Relaxed surfaces of V8GaC4 (C2/m)

Miller indices refer to the conventional cell with roughly a = 13.8 Å, b = 2.9 Å, c = 9.5 Å, beta = 128.9°. A slab's termination, or an adsorbate's site, needn't be the most stable one. Unless it was free, the lattice is the bulk crystal's, which may come from another functional.

A (20-3) slab (16 C, 4 Ga and 32 V atoms), relaxed in r2SCAN:
52
Lattice="2.8618 0 0 -1.4309 16.4395 0 0 0 26.9204" pbc="T T F"
V 0 6.545 7.385
V 1.431 8.845 7.931
C 1.431 12.797 8.248
V 0 11.43 8.395
V 0 14.137 8.547
C 1.431 6.973 8.586
Ga 1.431 16.429 8.994
C 0 3.689 9.124
C 0 9.483 9.109
V 1.431 5.048 9.278
V 1.431 2.346 9.396
V 0 7.532 9.892
V 1.431 10.008 10.417
V 1.431 12.588 10.403
V 0 14.982 10.949
V 0 3.799 11.302
C 1.431 2.399 11.37
V 0 0.983 11.463
C 0 13.129 11.713
Ga 1.431 6.148 11.901
C 1.431 15.56 12.248
C 1.431 9.892 12.442
V 0 8.501 12.458
V 0 11.276 12.456
V 1.431 13.683 12.992
V 1.431 2.302 13.388
V 0 16.111 13.533
V 0 4.73 13.928
V 1.431 7.137 14.465
C 0 8.521 14.478
V 1.431 9.911 14.463
C 0 2.852 14.673
Ga 0 12.265 15.02
C 1.431 5.284 15.207
V 0 0.99 15.457
V 1.431 14.614 15.618
C 0 16.014 15.551
V 1.431 3.431 15.971
V 0 5.825 16.518
V 0 8.405 16.503
V 1.431 10.881 17.029
V 0 16.066 17.524
V 0 13.365 17.643
C 1.431 8.93 17.811
C 1.431 14.724 17.796
Ga 0 1.984 17.927
C 0 11.439 18.335
V 1.431 4.276 18.373
V 1.431 6.983 18.525
C 0 5.616 18.673
V 0 9.568 18.99
V 1.431 11.868 19.536

A (20-3) slab (16 C, 4 Ga and 32 V atoms), relaxed in r2SCAN with the first 22 atoms held:
52
Lattice="2.8618 0 0 -1.4309 16.4395 0 0 0 26.3627" pbc="T T F"
V 0 11.285 10.846
C 1.431 12.68 10.854
C 1.431 7.012 11.08
Ga 0 0 11.364
C 0 9.428 11.648
V 1.431 2.361 11.916
C 0 3.759 11.875
V 1.431 5.154 11.883
V 0 7.545 12.372
V 1.431 9.99 12.93
V 1.431 12.587 12.875
V 0 15.032 13.433
V 0 0.983 13.923
C 1.431 2.378 13.93
V 0 3.777 13.889
C 0 13.149 14.157
Ga 1.431 6.138 14.441
C 1.431 15.565 14.725
V 0 8.499 14.992
C 1.431 9.897 14.951
V 0 11.292 14.959
V 1.431 13.683 15.449
V 0 2.609 7.411
C 0 6.608 7.646
V 1.431 5.24 7.818
V 1.431 7.96 7.94
C 0 0.829 8.078
Ga 0 10.294 8.378
C 1.431 3.284 8.55
C 0 14.062 8.626
V 1.431 15.427 8.807
V 1.431 12.686 8.857
V 1.431 1.347 9.306
V 0 3.85 9.849
V 0 6.425 9.802
V 1.431 8.862 10.338
V 0 14.096 10.783
V 1.431 2.267 15.958
V 0 16.125 16.004
V 0 4.706 16.478
V 1.431 9.915 16.945
C 0 8.543 17.021
V 1.431 7.126 17.056
C 0 2.792 17.271
Ga 0 12.283 17.437
C 1.431 5.252 17.798
V 1.431 14.578 17.873
V 0 0.855 17.994
C 0 15.919 18.156
V 1.431 3.412 18.461
V 0 8.104 18.944
V 0 5.91 19.012

A (001) slab (16 C, 4 Ga and 32 V atoms), relaxed in r2SCAN:
52
Lattice="2.8618 0 0 0 13.7308 0 0 0 29.2926" pbc="T T F"
Ga 0 13.436 7.584
V 1.431 11.319 7.94
V 0 4.625 8.149
C 0 10.041 8.33
C 1.431 3.312 8.4
V 0 2.1 9.058
V 1.431 8.902 9.096
V 0 6.459 9.837
V 1.431 13.405 9.781
V 0 10.947 10.313
V 1.431 4.098 10.418
C 0 0.767 10.646
C 1.431 7.587 10.65
C 1.431 12.034 11.242
C 0 5.182 11.345
V 1.431 1.808 11.557
V 0 8.664 11.552
V 0 13.103 12.149
V 1.431 6.26 12.216
V 0 3.864 12.84
V 1.431 10.732 12.773
C 1.431 2.609 13.422
C 0 9.487 13.409
V 0 1.382 14.076
V 1.431 8.26 14.081
Ga 1.431 12.752 14.612
Ga 0 5.912 14.681
V 1.431 3.552 15.216
V 0 10.405 15.212
C 0 2.325 15.871
C 1.431 9.177 15.884
V 1.431 1.07 16.453
V 0 7.933 16.519
V 1.431 5.561 17.144
V 0 12.404 17.076
V 0 3.125 17.736
V 1.431 10 17.741
C 1.431 13.482 17.948
C 0 6.631 18.05
C 1.431 4.166 18.647
C 0 11.077 18.642
V 0 0.836 18.875
V 1.431 7.718 18.98
V 0 5.259 19.512
V 1.431 12.205 19.456
V 1.431 2.834 20.235
V 0 9.763 20.196
C 0 1.621 20.892
C 1.431 8.623 20.962
V 1.431 0.309 21.144
V 0 7.345 21.352
Ga 1.431 5.229 21.709

A (100) slab (16 C, 4 Ga and 32 V atoms), relaxed in r2SCAN:
52
Lattice="2.8618 0 0 0 18.875 0 0 0 25.2774" pbc="T T F"
Ga 0 18.796 7.718
V 0 6.8 7.793
V 0 16.114 7.763
C 0 3.113 8.643
V 1.431 4.478 8.575
V 1.431 13.854 8.641
C 0 12.462 8.693
V 1.431 1.786 8.994
C 1.431 6.43 9.017
C 1.431 15.828 9.055
V 1.431 11.199 9.171
V 1.431 8.395 9.495
V 1.431 17.746 9.621
V 0 6.17 10.421
V 0 15.525 10.464
V 0 3.435 10.742
V 0 12.892 10.826
C 0 8.155 10.861
C 1.431 2.041 10.985
C 0 17.527 10.962
C 1.431 11.506 11.103
V 0 0.675 11.313
V 0 10.114 11.358
V 1.431 7.842 12.223
V 1.431 17.266 12.301
Ga 1.431 5.145 12.589
Ga 1.431 14.584 12.689
V 1.431 2.463 12.976
V 1.431 11.888 13.055
V 0 9.615 13.919
V 0 0.18 13.965
C 1.431 8.223 14.174
C 0 2.202 14.315
C 1.431 17.688 14.293
C 0 11.574 14.416
V 0 6.837 14.451
V 0 16.294 14.535
V 0 4.204 14.814
V 0 13.559 14.856
V 1.431 1.983 15.656
V 1.431 11.334 15.782
V 1.431 8.53 16.106
C 1.431 3.901 16.223
C 1.431 13.299 16.26
V 1.431 17.943 16.284
V 1.431 5.875 16.636
C 0 7.268 16.584
C 0 16.616 16.634
V 1.431 15.251 16.703
V 0 3.616 17.514
V 0 12.929 17.485
Ga 0 0.934 17.559

A (31-1) slab (20 C, 5 Ga and 40 V atoms), relaxed in r2SCAN:
65
Lattice="7.5659 0 0 1.6883 7.919 0 0 0 26.0103" pbc="T T F"
V 7.676 6.338 7.525
C 7.117 0.033 7.67
V 5.47 1.112 7.818
V 6.608 3.775 7.779
C 5.892 5.613 7.987
C 4.808 2.98 8.109
Ga 1.678 4.274 8.182
V 0.566 1.605 8.328
C 2.244 0.546 8.44
V 2.74 6.888 8.397
V 5.545 7.374 8.846
V 4.373 4.723 8.895
V 3.223 2.167 9.027
V 8.22 7.799 9.744
V 7.028 5.225 9.767
V 5.904 2.622 9.888
C 7.581 1.506 10.23
V 1.662 0.359 10.517
C 5.359 4.414 10.637
C 6.545 7.037 10.554
V 1.053 3.143 10.673
Ga 2.148 5.689 10.704
C 2.708 2.025 10.964
V 4.403 0.944 11.237
V 4.908 6.201 11.343
V 3.73 3.635 11.493
V 7.072 1.334 12.125
V 7.546 6.703 12.24
V 6.38 4.054 12.332
C 8.087 2.985 12.593
V 2.158 1.84 12.888
C 5.379 0.582 12.956
Ga 2.706 7.18 13.005
V 1.566 4.6 13.122
C 5.911 5.858 13.054
C 3.203 3.455 13.417
V 4.91 2.386 13.678
V 5.432 7.656 13.771
V 4.218 5.106 13.885
V 7.56 2.805 14.517
V 6.382 0.239 14.667
V 6.887 5.496 14.773
C 1.016 4.415 15.047
Ga 1.576 0.751 15.306
V 2.671 3.297 15.338
C 5.931 2.026 15.374
V 2.062 6.081 15.493
C 6.433 7.322 15.457
C 3.708 4.934 15.781
V 5.386 3.818 16.122
V 4.262 1.215 16.243
V 4.758 6.56 16.266
V 8.067 4.273 16.983
V 6.917 1.717 17.115
V 7.434 6.985 17.164
C 1.48 5.894 17.571
V 2.673 7.471 17.613
V 3.158 4.835 17.682
Ga 2.046 2.166 17.828
C 6.482 3.46 17.902
C 5.398 0.827 18.023
V 4.682 2.665 18.232
V 5.819 5.328 18.193
C 4.173 6.407 18.341
V 3.614 0.102 18.485

A (40-1) slab (16 C, 4 Ga and 32 V atoms), relaxed in r2SCAN:
52
Lattice="2.8618 0 0 1.4309 15.5367 0 0 0 28.1668" pbc="T T F"
V 2.862 6.489 7.358
V 1.431 8.598 8.403
V 2.862 13.565 8.546
C 1.431 6.65 8.646
C 1.431 12.193 8.711
V 1.431 4.676 8.936
Ga 2.862 0.076 9.418
C 2.862 3.396 9.445
V 2.862 11.04 9.463
C 2.862 8.985 9.676
V 2.862 6.921 10.047
V 1.431 2.293 10.239
V 1.431 13.148 10.629
V 1.431 9.138 11.074
V 2.862 4.448 11.314
V 2.862 15.276 11.694
C 1.431 3.212 12.009
C 2.862 13.32 12.038
V 2.862 11.321 12.14
Ga 1.431 6.694 12.403
V 2.862 2.031 12.771
C 1.431 10.131 12.846
C 2.862 0.022 13.058
V 1.431 13.567 13.406
V 2.862 8.923 13.542
V 1.431 4.259 13.733
V 1.431 0.239 14.434
V 1.431 11.112 14.625
V 2.862 6.468 14.761
C 2.862 4.476 15.109
C 2.862 9.904 15.321
V 2.862 2.467 15.396
Ga 2.862 13.341 15.764
V 1.431 8.714 16.027
C 1.431 6.715 16.129
C 1.431 1.287 16.158
V 1.431 4.759 16.473
V 2.862 0.05 16.853
V 2.862 10.897 17.093
V 2.862 6.887 17.538
V 1.431 2.205 17.928
V 1.431 13.114 18.12
C 1.431 11.05 18.49
C 2.862 1.102 18.721
Ga 2.862 4.422 18.749
V 1.431 8.995 18.704
V 2.862 15.359 19.23
C 2.862 7.842 19.456
C 2.862 13.385 19.521
V 1.431 6.47 19.62
V 2.862 11.437 19.764
V 1.431 13.545 20.809

A (201) slab (16 C, 4 Ga and 32 V atoms), relaxed in r2SCAN:
52
Lattice="2.8618 0 0 1.4309 14.7379 0 0 0 28.3816" pbc="T T F"
V 1.431 7.277 7.467
V 1.431 9.777 8.041
C 2.862 11.145 8.032
C 2.862 6.274 8.338
V 1.431 0.178 8.477
V 1.431 12.459 8.463
Ga 1.431 2.75 9.328
V 1.431 5.542 9.496
C 1.431 14.163 9.556
V 2.862 7.992 9.673
C 1.431 9.384 9.965
V 2.862 10.771 10.182
V 2.862 1.034 10.777
V 2.862 13.367 10.762
V 2.862 3.82 11.336
C 1.431 5.195 11.539
V 2.862 6.562 11.813
C 1.431 0.307 11.942
V 1.431 8.996 11.905
Ga 1.431 11.656 12.51
C 2.862 8.19 13.041
V 1.431 1.996 13.08
V 1.431 14.289 13.09
C 2.862 3.382 13.298
V 1.431 4.764 13.545
V 1.431 7.445 14.218
V 2.862 9.882 14.164
V 2.862 12.563 14.837
C 1.431 13.945 15.084
V 1.431 0.594 15.301
V 2.862 3.039 15.292
C 1.431 9.137 15.34
Ga 2.862 5.672 15.872
C 1.431 2.282 16.439
V 2.862 8.332 16.476
V 1.431 10.765 16.569
C 2.862 12.133 16.843
V 1.431 13.508 17.046
V 2.862 1.556 17.605
V 1.431 3.96 17.62
V 1.431 6.556 18.2
C 2.862 7.944 18.417
V 1.431 9.336 18.709
C 2.862 3.164 18.825
V 2.862 11.786 18.886
Ga 2.862 14.578 19.054
V 1.431 2.411 19.905
V 2.862 4.868 19.919
C 1.431 11.053 20.044
C 1.431 6.183 20.349
V 2.862 7.55 20.341
V 2.862 10.05 20.914
